Relaxed structures from a DFT study of an adlayer of OH on W(110)

They can include metastable forms and reference structures, such as a clean host or a free molecule. Learned potentials proposed many of the starting structures, and made any amorphous part.

A slab (HOW64), relaxed in rev-vdW-DF2 with the first 32 atoms held:
66
Lattice="10.9878 0 0 -3.6626 10.3594 0 0 0 22.5" pbc="T T F"
W 0 0 6
W 2.747 0 6
W 5.494 0 6
W 8.241 0 6
W -0.916 2.59 6
W 1.831 2.59 6
W 4.578 2.59 6
W 7.325 2.59 6
W -1.831 5.18 6
W 0.916 5.18 6
W 3.663 5.18 6
W 6.41 5.18 6
W -2.747 7.769 6
W 0 7.769 6
W 2.747 7.769 6
W 5.494 7.769 6
W 0.916 1.295 8.243
W 3.663 1.295 8.243
W 6.41 1.295 8.243
W 9.156 1.295 8.243
W 0 3.885 8.243
W 2.747 3.885 8.243
W 5.494 3.885 8.243
W 8.241 3.885 8.243
W -0.916 6.475 8.243
W 1.831 6.475 8.243
W 4.578 6.475 8.243
W 7.325 6.475 8.243
W -1.831 9.064 8.243
W 0.916 9.064 8.243
W 3.663 9.064 8.243
W 6.41 9.064 8.243
W 2.741 0.006 10.491
W 5.496 0.002 10.488
W 8.243 0.001 10.485
W -0.912 2.587 10.487
W 1.828 2.591 10.489
W 4.578 2.59 10.492
W 7.325 2.59 10.491
W -1.826 5.171 10.488
W 0.905 5.183 10.491
W 3.661 5.179 10.486
W 6.409 5.18 10.49
W -2.736 7.767 10.503
W -0.009 7.77 10.503
W 2.749 7.766 10.477
W 5.494 7.772 10.477
W -3.652 10.356 10.488
W 8.242 3.872 12.65
W 7.277 6.443 12.628
W 6.408 9.049 12.646
W 0.973 9.103 12.622
W 0.925 1.277 12.656
W 3.662 1.306 12.657
W 6.412 1.304 12.66
W 9.164 1.292 12.652
W -0.008 3.898 12.657
W 2.741 3.888 12.653
W 5.491 3.873 12.662
W -0.887 6.461 12.723
W 1.835 6.492 12.654
W 4.564 6.476 12.65
W -1.862 9.065 12.724
W 3.677 9.061 12.651
O -1.403 7.76 14.348
H -0.643 7.965 14.929

A slab (HOW64), relaxed in rev-vdW-DF2 with the first 32 atoms held:
66
Lattice="10.9878 0 0 -3.6626 10.3594 0 0 0 22.5" pbc="T T F"
W 0 0 6
W 2.747 0 6
W 5.494 0 6
W 8.241 0 6
W -0.916 2.59 6
W 1.831 2.59 6
W 4.578 2.59 6
W 7.325 2.59 6
W -1.831 5.18 6
W 0.916 5.18 6
W 3.663 5.18 6
W 6.41 5.18 6
W -2.747 7.769 6
W 0 7.769 6
W 2.747 7.769 6
W 5.494 7.769 6
W 0.916 1.295 8.243
W 3.663 1.295 8.243
W 6.41 1.295 8.243
W 9.156 1.295 8.243
W 0 3.885 8.243
W 2.747 3.885 8.243
W 5.494 3.885 8.243
W 8.241 3.885 8.243
W -0.916 6.475 8.243
W 1.831 6.475 8.243
W 4.578 6.475 8.243
W 7.325 6.475 8.243
W -1.831 9.064 8.243
W 0.916 9.064 8.243
W 3.663 9.064 8.243
W 6.41 9.064 8.243
W 2.748 -0.001 10.485
W 5.497 -0.001 10.489
W -0.915 2.589 10.508
W 1.832 2.593 10.49
W 4.58 2.592 10.485
W 7.332 2.587 10.498
W -1.827 5.174 10.498
W 0.927 5.179 10.482
W 3.665 5.179 10.488
W 6.408 5.181 10.48
W 0.002 7.767 10.489
W 2.748 7.769 10.491
W 5.495 7.768 10.488
W 8.24 7.766 10.484
W 4.583 10.35 10.482
W 7.322 10.358 10.49
W 6.404 1.286 12.648
W -0.909 6.484 12.648
W 0.982 1.247 12.654
W 3.674 1.295 12.659
W 9.18 1.264 12.697
W 0.037 3.873 12.697
W 2.73 3.875 12.658
W 5.504 3.875 12.655
W 8.178 3.929 12.67
W 1.832 6.465 12.654
W 4.584 6.472 12.651
W 7.338 6.468 12.656
W -1.827 9.053 12.659
W 0.927 9.056 12.657
W 3.672 9.067 12.654
W 6.413 9.084 12.658
O 9.479 3.01 14.089
H 9.403 3.063 15.06

A slab (HOW64), relaxed in rev-vdW-DF2 with the first 32 atoms held:
66
Lattice="10.9878 0 0 -3.6626 10.3594 0 0 0 22.5" pbc="T T F"
W 0 0 6
W 2.747 0 6
W 5.494 0 6
W 8.241 0 6
W -0.916 2.59 6
W 1.831 2.59 6
W 4.578 2.59 6
W 7.325 2.59 6
W -1.831 5.18 6
W 0.916 5.18 6
W 3.663 5.18 6
W 6.41 5.18 6
W -2.747 7.769 6
W 0 7.769 6
W 2.747 7.769 6
W 5.494 7.769 6
W 0.916 1.295 8.243
W 3.663 1.295 8.243
W 6.41 1.295 8.243
W 9.156 1.295 8.243
W 0 3.885 8.243
W 2.747 3.885 8.243
W 5.494 3.885 8.243
W 8.241 3.885 8.243
W -0.916 6.475 8.243
W 1.831 6.475 8.243
W 4.578 6.475 8.243
W 7.325 6.475 8.243
W -1.831 9.064 8.243
W 0.916 9.064 8.243
W 3.663 9.064 8.243
W 6.41 9.064 8.243
W 2.721 0.017 10.501
W 5.491 0 10.484
W 8.238 0.001 10.487
W -0.891 2.571 10.501
W 1.83 2.588 10.487
W 4.581 2.589 10.487
W 7.328 2.59 10.485
W -1.83 5.177 10.484
W 0.914 5.182 10.488
W 3.663 5.181 10.488
W 6.41 5.18 10.491
W -2.745 7.767 10.487
W -0.001 7.772 10.484
W 2.746 7.77 10.492
W 5.493 7.769 10.489
W 7.324 10.358 10.48
W 3.675 1.313 12.637
W 9.147 1.283 12.636
W 0.013 3.903 12.637
W 2.761 3.904 12.64
W 6.397 9.047 12.633
W -1.84 9.051 12.636
W 6.41 1.295 12.651
W 5.501 3.885 12.658
W 8.247 3.883 12.652
W -0.916 6.475 12.651
W 1.829 6.482 12.658
W 4.577 6.473 12.661
W 7.327 6.467 12.656
W 0.912 9.07 12.652
W 3.654 9.063 12.656
W 0.921 1.302 12.912
O 0.886 1.248 14.828
H 1.356 1.907 15.369

A slab (H4O4W64), relaxed in rev-vdW-DF2 with the first 32 atoms held:
72
Lattice="10.9878 0 0 -3.6626 10.3594 0 0 0 22.5" pbc="T T F"
W 0 0 6
W 2.747 0 6
W 5.494 0 6
W 8.241 0 6
W -0.916 2.59 6
W 1.831 2.59 6
W 4.578 2.59 6
W 7.325 2.59 6
W -1.831 5.18 6
W 0.916 5.18 6
W 3.663 5.18 6
W 6.41 5.18 6
W -2.747 7.769 6
W 0 7.769 6
W 2.747 7.769 6
W 5.494 7.769 6
W 0.916 1.295 8.243
W 3.663 1.295 8.243
W 6.41 1.295 8.243
W 9.156 1.295 8.243
W 0 3.885 8.243
W 2.747 3.885 8.243
W 5.494 3.885 8.243
W 8.241 3.885 8.243
W -0.916 6.475 8.243
W 1.831 6.475 8.243
W 4.578 6.475 8.243
W 7.325 6.475 8.243
W -1.831 9.064 8.243
W 0.916 9.064 8.243
W 3.663 9.064 8.243
W 6.41 9.064 8.243
W 2.745 0.005 10.514
W 5.487 0 10.474
W 8.246 0.003 10.472
W -0.911 2.592 10.472
W 1.83 2.588 10.511
W 4.577 2.595 10.514
W 7.319 2.59 10.474
W 0.92 5.182 10.472
W 3.661 5.177 10.511
W 6.408 5.185 10.515
W 9.15 5.18 10.474
W -2.748 7.775 10.515
W -0.006 7.769 10.473
W 2.752 7.772 10.472
W 5.492 7.767 10.51
W 7.324 10.357 10.51
W 6.42 1.319 12.638
W 9.143 1.274 12.644
W -0.013 3.863 12.644
W 8.252 3.909 12.638
W -0.905 6.499 12.638
W 1.818 6.453 12.645
W 3.649 9.043 12.644
W 0.927 9.089 12.638
W 0.809 1.261 12.698
W 3.762 1.34 12.701
W 2.64 3.851 12.699
W 5.593 3.929 12.701
W 4.471 6.44 12.698
W 7.425 6.519 12.702
W 6.303 9.03 12.698
W -1.732 9.109 12.701
O 1.397 0.016 14.352
O 3.232 2.605 14.352
O 5.059 5.195 14.352
O 6.891 7.785 14.352
H 2.472 2.307 14.894
H 4.299 4.899 14.895
H 6.13 7.489 14.895
H -3.025 10.078 14.895

A slab (H4O4W64), relaxed in rev-vdW-DF2 with the first 32 atoms held:
72
Lattice="10.9878 0 0 -3.6626 10.3594 0 0 0 22.5" pbc="T T F"
W 0 0 6
W 2.747 0 6
W 5.494 0 6
W 8.241 0 6
W -0.916 2.59 6
W 1.831 2.59 6
W 4.578 2.59 6
W 7.325 2.59 6
W -1.831 5.18 6
W 0.916 5.18 6
W 3.663 5.18 6
W 6.41 5.18 6
W -2.747 7.769 6
W 0 7.769 6
W 2.747 7.769 6
W 5.494 7.769 6
W 0.916 1.295 8.243
W 3.663 1.295 8.243
W 6.41 1.295 8.243
W 9.156 1.295 8.243
W 0 3.885 8.243
W 2.747 3.885 8.243
W 5.494 3.885 8.243
W 8.241 3.885 8.243
W -0.916 6.475 8.243
W 1.831 6.475 8.243
W 4.578 6.475 8.243
W 7.325 6.475 8.243
W -1.831 9.064 8.243
W 0.916 9.064 8.243
W 3.663 9.064 8.243
W 6.41 9.064 8.243
W 5.493 0 10.511
W 8.232 0.01 10.501
W -0.905 2.588 10.501
W 1.842 2.576 10.522
W 4.576 2.596 10.514
W 7.329 2.609 10.479
W -1.827 5.179 10.48
W 0.933 5.155 10.503
W 3.676 5.176 10.472
W 6.423 5.192 10.469
W -0.018 7.752 10.463
W 2.733 7.78 10.488
W 5.486 7.792 10.483
W 8.233 7.767 10.486
W -0.924 10.336 10.482
W 7.326 10.352 10.485
W 9.136 1.302 12.646
W 8.257 3.891 12.648
W 1.855 6.412 12.622
W -0.907 6.46 12.642
W 4.567 6.537 12.601
W 7.329 6.488 12.642
W -1.837 9.061 12.647
W 3.686 1.192 12.681
W 0.965 1.251 12.697
W 6.446 1.372 12.685
W -0.052 3.91 12.679
W 5.516 3.94 12.672
W 0.869 8.97 12.697
W 3.649 9.036 12.733
W 6.395 9.09 12.653
W 2.803 3.933 12.78
O 1.236 2.983 14.108
O 5.061 1.291 14.347
O 2.212 9.159 14.306
O 4.246 3.78 14.44
H 4.891 2.152 14.807
H 2.042 10.011 14.78
H 4.242 4.588 14.987
H 1.146 3.023 15.079

A slab (H4O4W64), relaxed in rev-vdW-DF2 with the first 32 atoms held:
72
Lattice="10.9878 0 0 -3.6626 10.3594 0 0 0 22.5" pbc="T T F"
W 0 0 6
W 2.747 0 6
W 5.494 0 6
W 8.241 0 6
W -0.916 2.59 6
W 1.831 2.59 6
W 4.578 2.59 6
W 7.325 2.59 6
W -1.831 5.18 6
W 0.916 5.18 6
W 3.663 5.18 6
W 6.41 5.18 6
W -2.747 7.769 6
W 0 7.769 6
W 2.747 7.769 6
W 5.494 7.769 6
W 0.916 1.295 8.243
W 3.663 1.295 8.243
W 6.41 1.295 8.243
W 9.156 1.295 8.243
W 0 3.885 8.243
W 2.747 3.885 8.243
W 5.494 3.885 8.243
W 8.241 3.885 8.243
W -0.916 6.475 8.243
W 1.831 6.475 8.243
W 4.578 6.475 8.243
W 7.325 6.475 8.243
W -1.831 9.064 8.243
W 0.916 9.064 8.243
W 3.663 9.064 8.243
W 6.41 9.064 8.243
W 5.498 0 10.471
W 1.832 2.595 10.502
W 4.58 2.586 10.495
W 7.326 2.593 10.47
W 10.067 2.594 10.467
W -1.827 5.183 10.475
W 0.923 5.17 10.485
W 3.67 5.174 10.516
W 6.409 5.177 10.506
W -2.743 7.768 10.519
W -0.009 7.773 10.49
W 2.748 7.76 10.474
W 5.5 7.768 10.513
W -3.649 10.353 10.514
W -0.913 10.353 10.511
W 4.58 10.355 10.469
W 6.385 1.263 12.642
W 9.162 1.309 12.637
W 0.866 1.385 12.645
W 0.026 3.893 12.649
W 8.226 3.867 12.64
W 0.964 8.997 12.642
W 3.692 9.076 12.644
W 3.682 1.192 12.658
W 5.496 3.775 12.682
W 2.759 3.933 12.721
W 7.348 6.36 12.686
W -0.93 6.472 12.656
W 1.866 6.47 12.65
W 4.592 6.572 12.703
W 6.396 9.171 12.694
W -1.822 8.982 12.802
O 2.158 0.493 14.075
O 4.182 3.961 14.372
O 5.977 6.503 14.351
O 7.654 8.909 14.363
H 4.25 3.139 14.898
H 5.951 5.671 14.868
H 7.525 8.073 14.858
H 2.01 0.44 15.04

A slab (H4O4W64), relaxed in rev-vdW-DF2 with the first 32 atoms held:
72
Lattice="10.9878 0 0 -3.6626 10.3594 0 0 0 22.5" pbc="T T F"
W 0 0 6
W 2.747 0 6
W 5.494 0 6
W 8.241 0 6
W -0.916 2.59 6
W 1.831 2.59 6
W 4.578 2.59 6
W 7.325 2.59 6
W -1.831 5.18 6
W 0.916 5.18 6
W 3.663 5.18 6
W 6.41 5.18 6
W -2.747 7.769 6
W 0 7.769 6
W 2.747 7.769 6
W 5.494 7.769 6
W 0.916 1.295 8.243
W 3.663 1.295 8.243
W 6.41 1.295 8.243
W 9.156 1.295 8.243
W 0 3.885 8.243
W 2.747 3.885 8.243
W 5.494 3.885 8.243
W 8.241 3.885 8.243
W -0.916 6.475 8.243
W 1.831 6.475 8.243
W 4.578 6.475 8.243
W 7.325 6.475 8.243
W -1.831 9.064 8.243
W 0.916 9.064 8.243
W 3.663 9.064 8.243
W 6.41 9.064 8.243
W 5.49 0 10.507
W 8.246 0.014 10.485
W -0.903 2.584 10.498
W 1.846 2.568 10.51
W 4.584 2.584 10.484
W 7.342 2.605 10.464
W 0.902 5.158 10.478
W 3.66 5.19 10.483
W 6.399 5.2 10.482
W 9.147 5.182 10.478
W -0.006 7.75 10.48
W 2.748 7.769 10.514
W 5.486 7.778 10.499
W 8.237 7.768 10.489
W -0.913 10.345 10.496
W -3.655 10.35 10.484
W 9.151 1.304 12.641
W 5.466 3.947 12.605
W 8.255 3.892 12.647
W 0.955 1.246 12.7
W 3.742 1.262 12.738
W 6.454 1.367 12.67
W 2.796 3.799 12.657
W -0.069 3.917 12.664
W 1.787 6.409 12.666
W -0.905 6.454 12.65
W 4.558 6.459 12.734
W 7.306 6.492 12.65
W 0.891 9.002 12.692
W -1.812 9.066 12.653
W 3.698 9.123 12.68
W 6.409 9.088 12.655
O 1.244 3.021 14.084
O 3.114 6.544 14.313
O 2.302 9.07 14.334
O 5.165 1.211 14.41
H 2.944 7.4 14.778
H 2.142 9.919 14.814
H 5.11 2.032 14.934
H 1.167 3.073 15.054

A slab (H6O6W64), relaxed in rev-vdW-DF2 with the first 32 atoms held:
76
Lattice="10.9878 0 0 -3.6626 10.3594 0 0 0 22.5" pbc="T T F"
W 0 0 6
W 2.747 0 6
W 5.494 0 6
W 8.241 0 6
W -0.916 2.59 6
W 1.831 2.59 6
W 4.578 2.59 6
W 7.325 2.59 6
W -1.831 5.18 6
W 0.916 5.18 6
W 3.663 5.18 6
W 6.41 5.18 6
W -2.747 7.769 6
W 0 7.769 6
W 2.747 7.769 6
W 5.494 7.769 6
W 0.916 1.295 8.243
W 3.663 1.295 8.243
W 6.41 1.295 8.243
W 9.156 1.295 8.243
W 0 3.885 8.243
W 2.747 3.885 8.243
W 5.494 3.885 8.243
W 8.241 3.885 8.243
W -0.916 6.475 8.243
W 1.831 6.475 8.243
W 4.578 6.475 8.243
W 7.325 6.475 8.243
W -1.831 9.064 8.243
W 0.916 9.064 8.243
W 3.663 9.064 8.243
W 6.41 9.064 8.243
W 5.513 0 10.488
W -0.91 2.602 10.483
W 1.829 2.598 10.465
W 4.592 2.579 10.486
W 7.325 2.588 10.494
W 0.901 5.186 10.506
W 3.632 5.179 10.472
W 6.39 5.186 10.486
W 9.137 5.187 10.484
W -0.005 7.777 10.511
W 2.736 7.753 10.501
W 5.487 7.77 10.514
W 8.225 7.776 10.496
W -3.642 10.357 10.468
W -0.907 10.351 10.49
W 4.578 10.352 10.502
W 0.932 1.303 12.626
W 9.185 1.278 12.61
W 3.684 1.365 12.612
W 5.526 3.826 12.628
W 2.688 3.897 12.636
W -0.978 6.516 12.627
W 6.44 1.329 12.736
W -0.005 3.78 12.691
W 8.197 3.991 12.67
W 1.802 6.419 12.739
W 4.505 6.389 12.691
W 7.317 6.452 12.711
W 3.612 9.028 12.676
W -1.838 9.135 12.726
W 0.971 9.113 12.669
W 6.458 9.128 12.679
O 9.595 3.88 14.328
O 0.32 6.486 14.314
O 5.869 6.613 14.28
O 5.035 9.081 14.324
O 7.947 1.269 14.365
O -0.382 9.034 14.378
H 5.685 7.465 14.749
H -1.366 4.711 14.847
H 0.194 7.348 14.781
H 4.886 9.939 14.791
H 7.982 2.083 14.905
H -0.419 9.846 14.917

A slab (H6O6W64), relaxed in rev-vdW-DF2 with the first 32 atoms held:
76
Lattice="10.9878 0 0 -3.6626 10.3594 0 0 0 22.5" pbc="T T F"
W 0 0 6
W 2.747 0 6
W 5.494 0 6
W 8.241 0 6
W -0.916 2.59 6
W 1.831 2.59 6
W 4.578 2.59 6
W 7.325 2.59 6
W -1.831 5.18 6
W 0.916 5.18 6
W 3.663 5.18 6
W 6.41 5.18 6
W -2.747 7.769 6
W 0 7.769 6
W 2.747 7.769 6
W 5.494 7.769 6
W 0.916 1.295 8.243
W 3.663 1.295 8.243
W 6.41 1.295 8.243
W 9.156 1.295 8.243
W 0 3.885 8.243
W 2.747 3.885 8.243
W 5.494 3.885 8.243
W 8.241 3.885 8.243
W -0.916 6.475 8.243
W 1.831 6.475 8.243
W 4.578 6.475 8.243
W 7.325 6.475 8.243
W -1.831 9.064 8.243
W 0.916 9.064 8.243
W 3.663 9.064 8.243
W 6.41 9.064 8.243
W 5.489 0 10.497
W 8.238 0.026 10.484
W -0.907 2.588 10.491
W 1.834 2.563 10.5
W 4.577 2.594 10.502
W 7.324 2.62 10.475
W 0.92 5.147 10.484
W 3.666 5.183 10.492
W 6.396 5.203 10.476
W 9.149 5.189 10.486
W -0.008 7.747 10.489
W 2.744 7.766 10.499
W 5.49 7.791 10.484
W 8.239 7.767 10.501
W -0.923 10.34 10.473
W -3.655 10.352 10.483
W 9.126 1.322 12.641
W 8.239 3.888 12.636
W 6.346 9.144 12.645
W 0.958 1.223 12.695
W 3.7 1.187 12.687
W 6.413 1.385 12.684
W 2.764 3.813 12.706
W -0.074 3.906 12.668
W 5.488 3.943 12.669
W -0.837 6.402 12.667
W 1.809 6.416 12.669
W 4.606 6.547 12.676
W 7.277 6.53 12.681
W 0.909 9.011 12.672
W -1.847 9.086 12.692
W 3.668 9.135 12.68
O 1.196 2.972 14.095
O -2.148 7.321 14.079
O 3.21 6.479 14.337
O 2.296 9.066 14.35
O 5.066 1.267 14.381
O 4.157 3.856 14.391
H 4.902 2.122 14.845
H 3.045 7.322 14.82
H 2.134 9.913 14.83
H 4.022 4.708 14.862
H -2.076 7.257 15.048
H 1.12 3.022 15.066

A slab (H6O6W64), relaxed in rev-vdW-DF2 with the first 32 atoms held:
76
Lattice="10.9878 0 0 -3.6626 10.3594 0 0 0 22.5" pbc="T T F"
W 0 0 6
W 2.747 0 6
W 5.494 0 6
W 8.241 0 6
W -0.916 2.59 6
W 1.831 2.59 6
W 4.578 2.59 6
W 7.325 2.59 6
W -1.831 5.18 6
W 0.916 5.18 6
W 3.663 5.18 6
W 6.41 5.18 6
W -2.747 7.769 6
W 0 7.769 6
W 2.747 7.769 6
W 5.494 7.769 6
W 0.916 1.295 8.243
W 3.663 1.295 8.243
W 6.41 1.295 8.243
W 9.156 1.295 8.243
W 0 3.885 8.243
W 2.747 3.885 8.243
W 5.494 3.885 8.243
W 8.241 3.885 8.243
W -0.916 6.475 8.243
W 1.831 6.475 8.243
W 4.578 6.475 8.243
W 7.325 6.475 8.243
W -1.831 9.064 8.243
W 0.916 9.064 8.243
W 3.663 9.064 8.243
W 6.41 9.064 8.243
W 5.494 0.002 10.497
W 8.241 0.025 10.484
W -0.906 2.583 10.5
W 1.832 2.565 10.501
W 4.578 2.594 10.502
W 7.327 2.617 10.475
W 0.909 5.15 10.49
W -1.827 5.18 10.482
W 3.669 5.181 10.492
W 6.403 5.201 10.483
W -0.011 7.747 10.491
W -2.74 7.764 10.501
W 2.746 7.766 10.489
W 5.49 7.798 10.47
W -3.647 10.346 10.484
W -0.924 10.339 10.479
W 9.134 1.304 12.64
W 8.243 3.894 12.648
W 7.251 6.469 12.614
W 0.949 9.032 12.647
W 6.406 9.081 12.646
W 0.966 1.229 12.693
W 3.712 1.205 12.679
W 6.427 1.391 12.691
W 2.766 3.816 12.708
W -0.073 3.917 12.673
W 5.484 3.931 12.684
W -0.854 6.449 12.72
W 1.812 6.423 12.657
W 4.569 6.544 12.672
W -1.856 9.064 12.715
W 3.696 9.121 12.672
O 1.199 2.98 14.098
O 3.199 6.469 14.343
O 2.312 9.066 14.334
O 5.067 1.264 14.381
O 4.154 3.856 14.395
O -1.349 7.742 14.353
H 3.037 7.314 14.825
H 2.151 9.905 14.827
H 4.911 2.109 14.862
H 4.021 4.706 14.872
H -2.151 7.535 14.875
H 1.133 3.033 15.07

A slab (H6O6W64), relaxed in rev-vdW-DF2 with the first 32 atoms held:
76
Lattice="10.9878 0 0 -3.6626 10.3594 0 0 0 22.5" pbc="T T F"
W 0 0 6
W 2.747 0 6
W 5.494 0 6
W 8.241 0 6
W -0.916 2.59 6
W 1.831 2.59 6
W 4.578 2.59 6
W 7.325 2.59 6
W -1.831 5.18 6
W 0.916 5.18 6
W 3.663 5.18 6
W 6.41 5.18 6
W -2.747 7.769 6
W 0 7.769 6
W 2.747 7.769 6
W 5.494 7.769 6
W 0.916 1.295 8.243
W 3.663 1.295 8.243
W 6.41 1.295 8.243
W 9.156 1.295 8.243
W 0 3.885 8.243
W 2.747 3.885 8.243
W 5.494 3.885 8.243
W 8.241 3.885 8.243
W -0.916 6.475 8.243
W 1.831 6.475 8.243
W 4.578 6.475 8.243
W 7.325 6.475 8.243
W -1.831 9.064 8.243
W 0.916 9.064 8.243
W 3.663 9.064 8.243
W 6.41 9.064 8.243
W -0.001 0.014 10.458
W 2.746 0.007 10.494
W -0.911 2.609 10.485
W 1.818 2.604 10.507
W 4.578 2.575 10.508
W 7.328 2.581 10.484
W 0.91 5.18 10.487
W 3.644 5.167 10.487
W 6.393 5.191 10.498
W 9.147 5.194 10.488
W 2.74 7.75 10.483
W -0.005 7.78 10.478
W 5.482 7.776 10.515
W 8.221 7.784 10.486
W 1.848 10.348 10.489
W 4.569 10.355 10.504
W 9.213 1.302 12.607
W 5.592 3.785 12.637
W -0.943 6.572 12.618
W -1.875 9.097 12.639
W 3.75 1.225 12.657
W 0.878 1.334 12.666
W 6.409 1.33 12.742
W -0.055 3.931 12.732
W 2.626 3.966 12.734
W 8.192 4.014 12.672
W 4.492 6.422 12.723
W 1.763 6.496 12.654
W 7.315 6.487 12.723
W 3.613 8.977 12.7
W 0.92 9.067 12.657
W 6.427 9.142 12.661
O 2.439 2.15 14.065
O 4.263 4.599 14.064
O 7.936 1.28 14.341
O 5.901 6.695 14.308
O 5.022 9.133 14.336
O 9.518 3.865 14.38
H 5.735 7.568 14.743
H 4.863 10.007 14.773
H 7.965 2.106 14.865
H -1.541 4.705 14.878
H 2.442 2.074 15.037
H 4.415 4.789 15.01

A slab (H8O8W64), relaxed in rev-vdW-DF2 with the first 32 atoms held:
80
Lattice="10.9878 0 0 -3.6626 10.3594 0 0 0 22.5" pbc="T T F"
W 0 0 6
W 2.747 0 6
W 5.494 0 6
W 8.241 0 6
W -0.916 2.59 6
W 1.831 2.59 6
W 4.578 2.59 6
W 7.325 2.59 6
W -1.831 5.18 6
W 0.916 5.18 6
W 3.663 5.18 6
W 6.41 5.18 6
W -2.747 7.769 6
W 0 7.769 6
W 2.747 7.769 6
W 5.494 7.769 6
W 0.916 1.295 8.243
W 3.663 1.295 8.243
W 6.41 1.295 8.243
W 9.156 1.295 8.243
W 0 3.885 8.243
W 2.747 3.885 8.243
W 5.494 3.885 8.243
W 8.241 3.885 8.243
W -0.916 6.475 8.243
W 1.831 6.475 8.243
W 4.578 6.475 8.243
W 7.325 6.475 8.243
W -1.831 9.064 8.243
W 0.916 9.064 8.243
W 3.663 9.064 8.243
W 6.41 9.064 8.243
W 0.02 0.003 10.479
W 5.514 0.003 10.479
W -0.897 2.59 10.49
W 1.835 2.593 10.492
W 4.597 2.59 10.49
W 7.329 2.593 10.492
W 0.899 5.18 10.496
W 3.637 5.183 10.485
W 6.393 5.18 10.496
W 9.131 5.183 10.485
W -0.01 7.775 10.501
W 2.722 7.764 10.482
W 5.483 7.775 10.501
W 8.215 7.763 10.482
W -0.913 10.355 10.498
W 4.581 10.355 10.498
W 3.715 1.282 12.615
W 9.209 1.282 12.615
W -0.982 6.497 12.63
W 4.512 6.497 12.63
W 0.926 1.332 12.711
W 6.42 1.332 12.711
W 0.034 3.791 12.685
W 5.528 3.791 12.686
W 2.693 3.993 12.672
W 8.187 3.993 12.672
W 1.799 6.449 12.724
W 7.292 6.449 12.724
W -1.882 9.034 12.676
W 3.612 9.034 12.677
W 0.951 9.107 12.667
W 6.445 9.107 12.667
O 2.43 1.253 14.344
O 7.924 1.252 14.344
O -1.378 3.902 14.313
O 4.115 3.901 14.313
O 0.315 6.546 14.308
O 5.809 6.546 14.309
O -0.459 9.075 14.331
O 5.035 9.075 14.331
H -1.374 4.733 14.833
H 4.12 4.732 14.833
H 0.162 7.412 14.761
H 5.654 7.411 14.762
H -0.601 9.936 14.794
H 4.894 9.936 14.795
H 2.438 2.066 14.885
H 7.932 2.066 14.885

A slab (H8O8W64), relaxed in rev-vdW-DF2 with the first 32 atoms held:
80
Lattice="10.9878 0 0 -3.6626 10.3594 0 0 0 22.5" pbc="T T F"
W 0 0 6
W 2.747 0 6
W 5.494 0 6
W 8.241 0 6
W -0.916 2.59 6
W 1.831 2.59 6
W 4.578 2.59 6
W 7.325 2.59 6
W -1.831 5.18 6
W 0.916 5.18 6
W 3.663 5.18 6
W 6.41 5.18 6
W -2.747 7.769 6
W 0 7.769 6
W 2.747 7.769 6
W 5.494 7.769 6
W 0.916 1.295 8.243
W 3.663 1.295 8.243
W 6.41 1.295 8.243
W 9.156 1.295 8.243
W 0 3.885 8.243
W 2.747 3.885 8.243
W 5.494 3.885 8.243
W 8.241 3.885 8.243
W -0.916 6.475 8.243
W 1.831 6.475 8.243
W 4.578 6.475 8.243
W 7.325 6.475 8.243
W -1.831 9.064 8.243
W 0.916 9.064 8.243
W 3.663 9.064 8.243
W 6.41 9.064 8.243
W 0.012 0.007 10.523
W -0.913 2.599 10.474
W 1.832 2.59 10.498
W 4.58 2.581 10.492
W 7.325 2.601 10.507
W -1.83 5.2 10.462
W 0.919 5.171 10.457
W 3.67 5.158 10.496
W 6.406 5.17 10.508
W -0.017 7.787 10.49
W 2.727 7.76 10.456
W 5.477 7.782 10.504
W 8.211 7.787 10.489
W -0.917 10.346 10.522
W 1.835 10.338 10.477
W 4.579 10.354 10.505
W 3.704 1.264 12.611
W 0.019 3.907 12.629
W -0.937 6.432 12.601
W 1.816 6.475 12.615
W 4.569 6.493 12.638
W 7.307 6.469 12.622
W 6.376 1.256 12.659
W 0.926 1.421 12.702
W 9.212 1.361 12.672
W 2.737 3.986 12.691
W 8.227 3.961 12.686
W 0.904 8.996 12.722
W 3.615 9.008 12.683
W 5.48 3.78 12.772
W -1.879 8.962 12.786
W 6.389 9.177 12.766
O 2.373 1.265 14.344
O 7.789 1.308 14.314
O 5.938 6.48 14.329
O 4.002 3.797 14.401
O 6.963 3.849 14.406
O 7.741 9.011 14.415
O -0.412 9.092 14.355
O 4.888 9.128 14.365
H 7.621 2.15 14.803
H 5.848 7.315 14.84
H -0.537 9.951 14.82
H 4.697 9.991 14.812
H 2.436 2.098 14.854
H 3.981 4.623 14.926
H 6.834 4.678 14.916
H -3.228 9.808 14.983
